Relaxed structures: P63/mcm Ti5Si3(10-10) on P63/mmc Ru2B3(10-10)

3 cells of Ti5Si3(10-10) on 3 of Ru2B3(10-10), with [1-213] along [1-210]; the film is strained by +1.5% and −3.7% in the plane and +1.2% along its normal. The learned potential PET-MAD placed the film on the substrate, for up to three pairs of terminations. DFT then relaxed up to 6 Å on each side of the interface, with the rest of the substrate held and the rest of the film rigid, and the same atoms of each slab alone.

The strained slab of P63/mcm Ti5Si3(10-10) alone (36 Si and 60 Ti atoms), relaxed in r2SCAN+rVV10:
96
Lattice="8.7211 0 0 0 12.7603 0 0 0 25.6" pbc="T T F"
Si 0.154 3.12 7.148
Si 2.71 4.23 7.149
Si 3.062 7.374 7.148
Si 5.617 8.483 7.149
Si 5.968 11.627 7.148
Si 8.524 12.736 7.149
Ti 2.176 1.5 7.302
Ti 6.501 1.597 7.302
Ti 5.083 5.753 7.303
Ti 0.686 5.85 7.302
Ti 7.99 10.006 7.302
Ti 3.593 10.104 7.302
Ti 4.315 3.16 8.79
Ti 7.27 4.189 8.79
Ti 7.222 7.413 8.791
Ti 1.456 8.443 8.791
Ti 1.408 11.666 8.79
Ti 4.363 12.696 8.79
Ti 8.699 1.548 9.302
Ti 1.432 3.674 9.344
Ti 2.885 5.801 9.301
Ti 4.339 7.928 9.345
Ti 5.792 10.055 9.301
Ti 7.246 12.181 9.344
Si 2.492 1.304 9.755
Si 6.186 1.791 9.755
Si 5.399 5.558 9.755
Si 0.372 6.044 9.755
Si 8.306 9.811 9.755
Si 3.279 10.298 9.755
Si 8.295 3.435 11.137
Si 3.29 3.915 11.137
Si 2.481 7.688 11.137
Si 6.197 8.168 11.137
Si 5.388 11.941 11.137
Si 0.383 12.421 11.137
Ti 5.793 3.674 11.546
Ti 8.699 7.928 11.546
Ti 2.885 12.181 11.546
Ti 4.338 1.548 11.553
Ti 7.245 5.801 11.553
Ti 1.432 10.055 11.553
Ti 7.228 1.038 12.054
Ti 1.449 2.057 12.054
Ti 1.415 5.292 12.054
Ti 4.356 6.311 12.054
Ti 4.322 9.545 12.054
Ti 7.263 10.564 12.054
Si 2.994 0.905 13.696
Si 5.683 2.191 13.695
Ti 8.064 3.643 13.696
Ti 3.52 3.701 13.697
Si 5.902 5.158 13.696
Si 8.59 6.444 13.695
Ti 2.25 7.896 13.696
Ti 6.427 7.955 13.697
Si 0.087 9.412 13.696
Si 2.776 10.698 13.695
Ti 5.157 12.149 13.696
Ti 0.613 12.208 13.697
Ti 7.235 1.058 15.306
Ti 1.443 2.036 15.308
Ti 1.421 5.312 15.306
Ti 4.35 6.289 15.308
Ti 4.328 9.565 15.306
Ti 7.257 10.543 15.308
Ti 4.338 1.548 15.849
Ti 7.245 5.801 15.849
Ti 1.431 10.054 15.849
Ti 5.793 3.674 15.887
Ti 8.7 7.927 15.887
Ti 2.886 12.181 15.887
Si 8.329 3.448 16.205
Si 3.258 3.902 16.203
Si 2.514 7.701 16.205
Si 6.165 8.156 16.203
Si 5.421 11.955 16.205
Si 0.351 12.409 16.203
Si 2.509 1.335 17.729
Si 6.173 1.759 17.723
Si 5.416 5.589 17.729
Si 0.358 6.012 17.723
Si 8.323 9.842 17.729
Si 3.265 10.266 17.723
Ti 8.701 1.544 17.962
Ti 1.433 3.675 18.023
Ti 2.887 5.798 17.962
Ti 4.34 7.928 18.023
Ti 5.794 10.051 17.962
Ti 7.247 12.181 18.023
Ti 4.287 3.242 18.423
Ti 7.3 4.105 18.426
Ti 7.194 7.496 18.423
Ti 1.486 8.358 18.426
Ti 1.38 11.749 18.423
Ti 4.393 12.612 18.426
